Relaxed structures from a DFT study of the threading screw (c-type) dislocation in AlN (P63mc)

They can include metastable forms and reference structures, such as a clean host or a free molecule. Learned potentials proposed many of the starting structures, and made any amorphous part.

A clean dipole's atoms and cell (336 Al and 336 N atoms), relaxed in r2SCAN:
672
Lattice="17.1829 -18.7781 2.4891 20.1115 18.7781 -2.4891 0 0 9.9566" pbc="T T T"
N 16.535 10.273 -1.312
N 22.743 10.306 -1.303
N 14.982 12.966 -1.339
N 24.295 13.006 -1.285
N 19.639 10.29 -1.233
N 18.082 12.975 -1.164
N 21.188 12.991 -1.15
N 22.726 15.69 -0.978
Al 13.401 8.479 -0.927
Al 25.872 8.509 -0.945
N 19.617 15.674 -0.934
Al 14.959 11.162 -0.805
Al 24.316 11.195 -0.779
Al 14.957 5.793 -0.696
Al 24.303 5.847 -0.747
Al 16.516 8.482 -0.714
Al 22.754 8.514 -0.722
Al 18.079 5.811 -0.561
Al 21.195 5.829 -0.574
Al 19.636 8.497 -0.643
Al 18.075 11.168 -0.646
Al 21.194 11.183 -0.639
Al 16.513 13.845 -0.579
Al 19.629 13.854 -0.491
Al 22.748 13.867 -0.546
Al 16.531 3.126 -0.389
Al 19.648 3.143 -0.345
Al 18.054 16.526 -0.27
Al 21.168 16.538 -0.263
N 4.13 3.152 -0.2
Al 21.217 0.472 -0.06
N 32.03 3.119 -0.05
N 7.278 3.125 0.085
Al 2.558 2.233 0.245
Al 22.826 -2.2 0.315
Al 33.632 2.202 0.315
Al 13.497 -2.227 0.386
Al 5.667 2.23 0.386
N 30.471 5.8 0.378
N 27.559 -3.091 0.52
N 28.898 3.093 0.52
N 8.808 5.793 0.474
Al 25.924 -2.157 0.571
Al 30.534 2.16 0.571
N 28.935 8.507 0.628
Al 24.391 -4.878 0.731
Al 32.066 4.881 0.731
N 10.34 8.489 0.651
N 29.07 -5.803 0.805
Al 11.959 -4.896 0.827
N 8.759 -3.08 0.752
Al 10.374 -2.191 0.837
Al 8.79 2.194 0.837
N 10.405 3.083 0.752
Al 7.204 4.898 0.827
N 27.388 5.806 0.805
N 7.272 -5.778 0.902
N 11.891 5.78 0.902
Al 25.941 -7.58 1.027
N 13.432 8.479 0.973
N 25.843 8.512 0.955
Al 10.407 -7.579 1.072
N 24.293 5.815 1.15
Al 8.756 7.582 1.072
N 14.99 11.162 1.093
N 24.292 11.21 1.121
Al 27.477 -4.869 1.153
N 30.601 -3.1 1.176
N 25.857 3.103 1.176
Al 28.981 4.872 1.153
N 14.98 5.775 1.205
N 16.532 8.475 1.186
N 22.74 8.508 1.177
Al 8.859 -4.861 1.296
N 5.721 -3.058 1.324
N 13.443 3.061 1.324
Al 10.305 4.863 1.296
N 18.087 5.79 1.34
N 21.193 5.806 1.325
N 19.636 8.491 1.256
N 18.086 11.174 1.253
N 21.188 11.192 1.261
N 16.544 13.858 1.317
Al 7.313 -7.576 1.43
Al 29.032 -7.596 1.384
Al 11.851 7.579 1.43
Al 27.425 7.599 1.384
N 19.635 13.872 1.408
N 22.735 13.891 1.353
N 33.693 -3.11 1.477
N 28.933 -0.331 1.493
N 27.525 0.334 1.493
N 16.549 3.091 1.511
N 22.764 3.112 1.477
Al 13.403 10.272 1.544
Al 30.584 -4.926 1.635
Al 29.011 -2.228 1.645
Al 27.447 2.231 1.645
N 19.658 3.107 1.556
Al 25.874 4.928 1.635
Al 25.874 10.302 1.562
N 18.081 16.553 1.627
N 21.174 16.566 1.635
Al 5.758 -4.892 1.73
Al 13.406 4.895 1.73
Al 14.959 7.586 1.71
Al 24.316 7.619 1.684
Al 14.972 12.934 1.742
N 1.016 -0.411 1.831
N 4.098 -0.387 1.805
N 32.078 -0.411 1.801
N 35.206 -0.421 1.84
N 7.114 -0.311 1.78
N 12.05 0.314 1.78
N 15.065 0.39 1.805
N 18.147 0.414 1.831
N 21.252 0.424 1.84
N 24.38 0.413 1.801
Al 21.2 7.612 1.843
Al 16.521 10.267 1.767
Al 19.639 10.283 1.846
Al 22.759 10.299 1.775
Al 24.318 12.988 1.793
Al 7.258 -2.175 1.905
Al 11.906 2.177 1.905
Al 16.527 4.914 1.943
Al 22.762 4.936 1.91
Al 18.08 7.597 1.851
Al 18.08 12.952 1.915
Al 21.196 12.97 1.928
Al 19.646 4.927 1.999
N 16.617 -2.277 2.143
N 19.728 -2.262 2.134
Al 32.122 -2.256 2.09
Al 4.167 -2.224 2.146
Al 14.996 2.227 2.145
N 2.547 2.279 2.143
Al 24.335 2.259 2.09
Al 19.627 15.638 2.145
Al 22.744 15.654 2.1
N 18.184 -15.633 2.213
N 22.853 -2.253 2.216
Al 18.107 2.243 2.226
Al 21.221 2.255 2.219
N 33.605 2.256 2.216
N 15.056 -15.643 2.256
N 13.523 -2.301 2.275
N 5.64 2.304 2.275
N 16.608 -12.966 2.429
N 19.737 -12.956 2.444
N 18.176 -4.942 2.363
N 21.297 -4.93 2.417
N 18.172 -10.288 2.514
N 16.613 -7.62 2.518
N 19.737 -7.609 2.51
N 15.061 -4.955 2.453
N 25.995 -2.267 2.478
Al 16.608 -0.445 2.52
Al 19.702 -0.432 2.528
Al 2.555 0.448 2.52
Al 36.756 0.435 2.528
N 30.462 2.27 2.478
N 13.477 -12.974 2.565
N 22.867 -12.959 2.618
N 15.045 -10.296 2.584
N 21.299 -10.279 2.593
N 22.861 -7.599 2.649
N 24.417 -4.912 2.628
Al 13.553 -0.457 2.555
Al 22.814 -0.414 2.551
Al 25.944 -0.422 2.557
Al 30.513 0.425 2.557
Al 33.643 0.417 2.551
Al 5.61 0.459 2.555
N 32.041 4.915 2.628
Al 16.63 -16.554 2.724
N 13.494 -7.624 2.675
N 11.956 -4.962 2.721
N 10.461 -2.347 2.709
N 8.702 2.35 2.709
N 7.208 4.964 2.721
N 11.923 -10.286 2.796
N 24.424 -10.282 2.815
Al 18.175 -3.122 2.803
Al 21.287 -3.105 2.845
Al 10.608 -0.514 2.769
Al 8.555 0.517 2.769
N 25.974 -7.586 2.927
Al 15.079 -3.135 2.88
Al 4.084 3.138 2.88
Al 15.061 -13.878 3.007
Al 18.174 -13.866 2.953
Al 21.282 -13.861 3.044
N 10.373 -7.581 2.973
Al 16.627 -5.814 3.034
Al 19.734 -5.8 3.019
Al 24.409 -3.08 3.027
Al 32.049 3.083 3.027
N 8.791 7.584 2.973
Al 16.617 -11.187 3.099
Al 19.728 -11.176 3.108
Al 18.177 -8.494 3.103
N 27.538 -4.888 3.055
N 28.92 4.891 3.055
Al 13.505 -11.194 3.238
Al 15.068 -8.506 3.182
Al 21.286 -8.484 3.173
Al 13.527 -5.827 3.206
Al 22.843 -5.787 3.152
N 8.816 -4.859 3.197
Al 12.013 -3.16 3.163
Al 7.151 3.163 3.163
N 10.347 4.862 3.197
Al 22.837 -11.176 3.266
N 7.277 -7.56 3.332
N 29.071 -7.594 3.284
N 11.886 7.563 3.332
N 27.387 7.597 3.284
Al 11.955 -8.496 3.403
Al 24.392 -8.485 3.385
N 13.432 10.269 3.444
Al 10.405 -11.195 3.516
Al 25.938 -5.785 3.456
N 30.651 -4.939 3.529
N 29.201 -2.291 3.499
N 27.256 2.294 3.5
N 25.807 4.941 3.529
Al 30.52 5.787 3.456
N 25.843 10.302 3.462
Al 10.413 -5.789 3.551
N 5.724 -4.858 3.63
Al 27.526 -3.114 3.629
Al 28.932 3.117 3.629
N 13.439 4.861 3.63
Al 8.75 5.792 3.551
N 14.983 7.571 3.61
N 24.285 7.619 3.582
N 14.982 12.966 3.639
Al 8.86 -8.484 3.73
Al 27.485 -8.496 3.707
N 18.087 7.589 3.75
N 21.189 7.606 3.742
Al 10.304 8.486 3.73
Al 28.973 8.498 3.707
N 16.535 10.273 3.666
N 19.639 10.29 3.746
N 22.743 10.306 3.675
N 24.295 13.006 3.694
Al 8.891 -3.084 3.823
N 7.265 -2.134 3.773
N 11.899 2.137 3.773
Al 10.272 3.086 3.824
N 16.54 4.89 3.842
N 22.731 4.923 3.807
N 18.082 12.975 3.815
N 21.188 12.991 3.829
Al 29.037 -5.812 3.887
N 19.64 4.908 3.897
Al 27.421 5.815 3.887
Al 7.317 -5.779 3.982
N 4.168 -2.191 4.041
N 32.196 -2.241 3.978
N 14.996 2.193 4.041
N 24.262 2.243 3.978
Al 11.846 5.782 3.982
Al 25.872 8.509 4.033
N 19.617 15.674 4.045
N 22.726 15.69 4.001
N 18.101 2.215 4.124
N 21.194 2.228 4.116
Al 13.401 8.479 4.051
Al 24.303 5.847 4.231
Al 14.959 11.162 4.173
Al 24.316 11.195 4.199
Al 30.625 -3.203 4.27
Al 25.833 3.205 4.27
Al 14.957 5.793 4.282
Al 16.516 8.482 4.264
Al 19.636 8.497 4.335
Al 22.754 8.514 4.256
Al 18.075 11.168 4.332
Al 21.194 11.183 4.34
Al 5.771 -3.101 4.399
N 13.449 -0.489 4.438
N 16.576 -0.475 4.415
N 19.678 -0.463 4.424
N 22.755 -0.452 4.444
N 25.764 -0.427 4.428
N 30.694 0.429 4.428
N 2.588 0.478 4.415
N 5.714 0.491 4.438
N 33.702 0.455 4.444
N 36.78 0.466 4.424
Al 13.393 3.104 4.399
Al 18.079 5.811 4.418
Al 21.195 5.829 4.404
Al 16.513 13.845 4.399
Al 22.748 13.867 4.432
Al 29.19 -0.628 4.488
Al 27.268 0.63 4.488
Al 19.629 13.854 4.488
N 16.618 -16.514 4.624
Al 33.707 -3.161 4.556
Al 16.531 3.126 4.589
Al 19.648 3.143 4.634
Al 22.751 3.163 4.556
N 18.163 -3.143 4.702
N 21.29 -3.132 4.745
Al 18.054 16.526 4.709
Al 21.168 16.538 4.715
N 15.033 -3.149 4.779
N 10.223 -0.442 4.751
N 8.941 0.445 4.751
N 4.13 3.152 4.779
N 15.049 -13.846 4.906
N 18.17 -13.833 4.852
N 21.285 -13.821 4.942
N 16.609 -5.819 4.933
N 19.738 -5.81 4.919
N 24.428 -3.116 4.928
Al 1.04 -0.453 4.911
Al 32.176 -0.504 4.879
Al 35.241 -0.469 4.919
Al 4.147 -0.444 4.889
Al 7.266 -0.445 4.903
Al 11.897 0.447 4.903
Al 15.016 0.446 4.889
Al 18.124 0.456 4.911
Al 21.217 0.472 4.919
Al 24.281 0.506 4.879
N 32.03 3.119 4.928
N 16.61 -11.167 4.999
N 19.734 -11.156 5.007
N 18.175 -8.488 5.003
N 13.486 -11.177 5.138
N 15.047 -8.496 5.082
N 21.301 -8.479 5.073
N 13.479 -5.817 5.107
N 22.869 -5.801 5.054
N 11.885 -3.122 5.064
N 7.278 3.125 5.064
N 22.853 -11.152 5.164
Al 16.605 -2.231 5.223
Al 19.716 -2.221 5.213
Al 2.558 2.233 5.223
Al 15.06 -15.67 5.334
Al 18.171 -15.653 5.292
N 11.923 -8.493 5.304
N 24.423 -8.49 5.286
Al 22.826 -2.2 5.293
Al 33.632 2.202 5.293
N 10.373 -11.19 5.416
N 25.986 -5.797 5.356
Al 18.173 -4.91 5.442
Al 13.497 -2.227 5.365
Al 5.667 2.23 5.365
N 30.471 5.8 5.356
Al 16.612 -12.976 5.508
Al 19.72 -12.961 5.523
N 10.356 -5.791 5.452
Al 15.064 -4.914 5.533
Al 21.285 -4.898 5.496
N 27.559 -3.091 5.498
Al 25.924 -2.157 5.549
Al 30.534 2.16 5.549
N 28.898 3.093 5.498
N 8.808 5.793 5.452
Al 13.503 -12.988 5.641
Al 18.17 -10.281 5.592
N 8.823 -8.487 5.63
N 27.523 -8.505 5.607
Al 16.618 -7.6 5.597
Al 19.729 -7.589 5.588
N 10.34 8.489 5.63
N 28.935 8.507 5.607
Al 22.819 -12.948 5.695
Al 15.06 -10.292 5.662
Al 21.279 -10.269 5.671
Al 22.841 -7.582 5.727
Al 24.391 -4.878 5.709
N 8.759 -3.08 5.73
N 10.405 3.083 5.73
Al 32.066 4.881 5.709
Al 13.51 -7.6 5.755
N 29.07 -5.803 5.784
Al 11.959 -4.896 5.805
Al 10.374 -2.191 5.816
Al 8.789 2.194 5.816
Al 7.204 4.898 5.805
N 27.388 5.806 5.784
Al 11.955 -10.29 5.874
Al 24.391 -10.28 5.892
N 7.272 -5.778 5.88
N 11.891 5.78 5.88
N 25.843 8.512 5.933
Al 25.941 -7.58 6.005
N 13.432 8.479 5.951
Al 10.407 -7.579 6.051
Al 27.477 -4.869 6.131
Al 28.981 4.872 6.131
N 24.293 5.815 6.128
Al 8.756 7.582 6.051
N 14.99 11.162 6.071
N 24.292 11.21 6.1
N 30.601 -3.1 6.154
N 25.857 3.103 6.154
N 14.98 5.775 6.183
N 16.532 8.475 6.164
N 19.636 8.491 6.235
N 22.74 8.508 6.156
N 18.086 11.174 6.231
N 21.188 11.192 6.239
Al 8.859 -4.861 6.275
N 5.721 -3.058 6.302
N 13.443 3.061 6.302
Al 10.305 4.863 6.275
N 18.087 5.79 6.318
N 21.193 5.806 6.304
N 16.544 13.858 6.296
N 22.735 13.891 6.331
Al 7.313 -7.576 6.409
Al 29.032 -7.596 6.362
Al 11.851 7.579 6.409
Al 27.425 7.599 6.362
N 19.635 13.872 6.386
N 33.693 -3.11 6.455
N 28.933 -0.331 6.472
N 27.525 0.334 6.472
N 16.549 3.091 6.49
N 19.658 3.107 6.534
N 22.764 3.112 6.456
Al 13.403 10.272 6.522
Al 25.874 10.302 6.54
Al 30.584 -4.926 6.613
Al 29.011 -2.228 6.623
Al 27.447 2.231 6.623
Al 25.874 4.929 6.613
N 18.081 16.553 6.605
N 21.174 16.566 6.613
Al 5.758 -4.892 6.708
Al 13.406 4.895 6.708
Al 14.959 7.586 6.688
Al 24.316 7.619 6.662
Al 16.521 10.267 6.745
Al 14.972 12.934 6.72
N 1.016 -0.411 6.809
N 4.098 -0.387 6.783
N 32.078 -0.411 6.779
N 35.206 -0.421 6.818
N 7.114 -0.311 6.758
N 12.05 0.314 6.758
N 15.065 0.39 6.783
N 18.147 0.414 6.809
N 21.252 0.424 6.818
N 24.38 0.413 6.779
Al 18.08 7.597 6.829
Al 21.2 7.612 6.821
Al 19.639 10.283 6.824
Al 22.759 10.299 6.754
Al 24.318 12.988 6.771
Al 7.258 -2.175 6.883
Al 11.906 2.177 6.883
Al 16.527 4.914 6.921
Al 22.762 4.936 6.888
Al 18.08 12.952 6.893
Al 21.196 12.97 6.907
Al 19.646 4.927 6.977
N 16.617 -2.277 7.121
N 19.728 -2.262 7.113
Al 32.122 -2.256 7.069
Al 4.167 -2.224 7.124
Al 14.996 2.227 7.124
N 2.547 2.279 7.121
Al 24.335 2.259 7.069
Al 19.627 15.638 7.123
Al 22.744 15.654 7.078
N 15.056 -15.643 7.234
N 18.184 -15.633 7.191
N 22.853 -2.253 7.194
Al 18.107 2.243 7.204
Al 21.221 2.255 7.198
N 33.605 2.256 7.194
N 18.176 -4.942 7.341
N 13.523 -2.301 7.254
N 5.64 2.304 7.254
N 16.608 -12.966 7.408
N 19.737 -12.956 7.422
N 15.061 -4.955 7.431
N 21.297 -4.93 7.396
N 13.477 -12.974 7.543
N 18.172 -10.288 7.492
N 16.613 -7.62 7.496
N 19.737 -7.609 7.488
N 25.995 -2.267 7.456
Al 13.553 -0.457 7.533
Al 16.608 -0.445 7.498
Al 19.702 -0.432 7.506
Al 22.815 -0.414 7.529
Al 25.944 -0.422 7.536
Al 2.555 0.448 7.498
Al 30.514 0.425 7.536
Al 33.643 0.417 7.529
Al 36.756 0.435 7.506
Al 5.61 0.46 7.533
N 30.462 2.27 7.456
N 22.867 -12.959 7.596
N 15.045 -10.296 7.562
N 21.299 -10.279 7.571
N 22.861 -7.599 7.628
N 24.417 -4.912 7.607
N 32.041 4.915 7.607
Al 16.63 -16.554 7.702
N 13.494 -7.624 7.653
N 11.956 -4.962 7.7
N 10.461 -2.347 7.687
Al 10.608 -0.514 7.747
Al 8.556 0.517 7.747
N 8.702 2.35 7.687
N 7.208 4.964 7.7
N 11.923 -10.286 7.775
N 24.424 -10.282 7.793
Al 18.175 -3.122 7.781
Al 21.287 -3.105 7.823
Al 18.174 -13.866 7.931
N 25.974 -7.586 7.905
Al 15.079 -3.135 7.858
Al 4.084 3.138 7.858
Al 15.061 -13.878 7.986
Al 21.282 -13.861 8.022
N 10.373 -7.581 7.951
Al 16.627 -5.814 8.012
Al 19.734 -5.8 7.997
N 27.538 -4.888 8.033
Al 24.409 -3.08 8.005
Al 32.049 3.083 8.005
N 28.92 4.891 8.033
N 8.791 7.584 7.951
Al 16.617 -11.187 8.078
Al 19.728 -11.176 8.086
Al 18.177 -8.494 8.082
Al 22.843 -5.787 8.131
Al 12.013 -3.16 8.142
Al 7.151 3.163 8.142
Al 13.505 -11.194 8.217
Al 22.837 -11.176 8.244
Al 15.068 -8.506 8.16
Al 21.286 -8.484 8.151
Al 13.527 -5.827 8.185
N 8.816 -4.859 8.176
N 10.347 4.862 8.176
N 7.277 -7.56 8.31
N 29.071 -7.594 8.262
N 11.886 7.563 8.31
N 27.387 7.596 8.262
Al 11.955 -8.496 8.382
Al 24.392 -8.485 8.363
Al 25.938 -5.785 8.434
Al 30.52 5.787 8.434
N 13.432 10.269 8.422
N 25.843 10.302 8.44
Al 10.405 -11.195 8.494
Al 10.413 -5.789 8.529
N 30.651 -4.939 8.507
N 29.201 -2.291 8.478
N 27.256 2.294 8.478
N 25.807 4.941 8.507
Al 8.75 5.792 8.529
N 5.724 -4.858 8.608
Al 27.526 -3.114 8.607
Al 28.932 3.116 8.607
N 13.439 4.861 8.608
N 14.983 7.571 8.589
N 24.285 7.619 8.561
Al 8.86 -8.484 8.709
Al 27.485 -8.496 8.685
N 18.087 7.589 8.728
N 21.189 7.606 8.72
Al 10.304 8.486 8.709
Al 28.973 8.498 8.685
Al 8.891 -3.084 8.802
N 7.265 -2.134 8.751
N 11.899 2.137 8.751
Al 10.272 3.086 8.802
N 16.54 4.89 8.82
N 22.731 4.923 8.785
Al 29.037 -5.812 8.865
N 19.64 4.908 8.875
Al 27.421 5.815 8.865
Al 7.317 -5.779 8.96
N 4.168 -2.191 9.019
N 32.195 -2.241 8.957
N 14.996 2.193 9.019
N 24.262 2.243 8.957
Al 11.846 5.782 8.96
N 18.101 2.215 9.102
N 21.194 2.228 9.094
Al 30.625 -3.203 9.248
Al 25.833 3.205 9.248
Al 5.771 -3.101 9.378
N 13.449 -0.489 9.416
N 16.576 -0.475 9.393
N 19.678 -0.463 9.402
N 22.755 -0.452 9.422
N 25.764 -0.427 9.406
N 30.694 0.429 9.406
N 2.588 0.478 9.393
N 5.714 0.491 9.416
N 33.702 0.455 9.422
N 36.78 0.466 9.402
Al 13.393 3.104 9.378
Al 33.707 -3.161 9.535
Al 29.19 -0.628 9.466
Al 27.268 0.63 9.467
Al 22.751 3.163 9.535
N 16.618 -16.514 9.602
N 18.163 -3.143 9.68
N 21.29 -3.132 9.723
N 10.223 -0.442 9.729
N 8.941 0.445 9.729
N 18.17 -13.833 9.83
N 15.033 -3.149 9.757
N 15.049 -13.846 9.885
N 21.285 -13.821 9.92
N 16.609 -5.819 9.912
N 19.738 -5.81 9.897
N 24.428 -3.116 9.906
Al 1.04 -0.453 9.889
Al 32.176 -0.504 9.857
Al 35.241 -0.469 9.897
Al 4.147 -0.444 9.867
Al 7.266 -0.445 9.881
Al 11.897 0.447 9.881
Al 15.016 0.446 9.867
Al 18.124 0.456 9.889
Al 24.281 0.507 9.857
N 16.61 -11.167 9.977
N 19.734 -11.156 9.985
N 18.175 -8.488 9.982
N 22.869 -5.801 10.032
N 11.885 -3.123 10.042
N 13.486 -11.177 10.117
N 22.853 -11.152 10.142
N 15.047 -8.496 10.06
N 21.301 -8.479 10.051
N 13.479 -5.817 10.085
Al 16.605 -2.231 10.201
Al 19.716 -2.221 10.191
Al 15.06 -15.67 10.312
Al 18.171 -15.653 10.27
N 11.923 -8.493 10.282
N 24.423 -8.49 10.264
N 25.986 -5.797 10.334
N 10.373 -11.19 10.394
N 10.356 -5.791 10.43
Al 18.173 -4.91 10.42
Al 16.612 -12.976 10.486
Al 19.72 -12.961 10.501
Al 15.064 -4.914 10.512
Al 21.285 -4.898 10.475
Al 13.503 -12.988 10.62
Al 15.06 -10.292 10.64
Al 18.17 -10.281 10.571
Al 21.279 -10.269 10.649
N 8.823 -8.487 10.608
N 27.523 -8.505 10.585
Al 16.618 -7.6 10.575
Al 19.729 -7.589 10.567
Al 22.819 -12.948 10.674
Al 13.51 -7.6 10.733
Al 22.841 -7.582 10.706
Al 11.955 -10.29 10.852
Al 24.391 -10.28 10.871
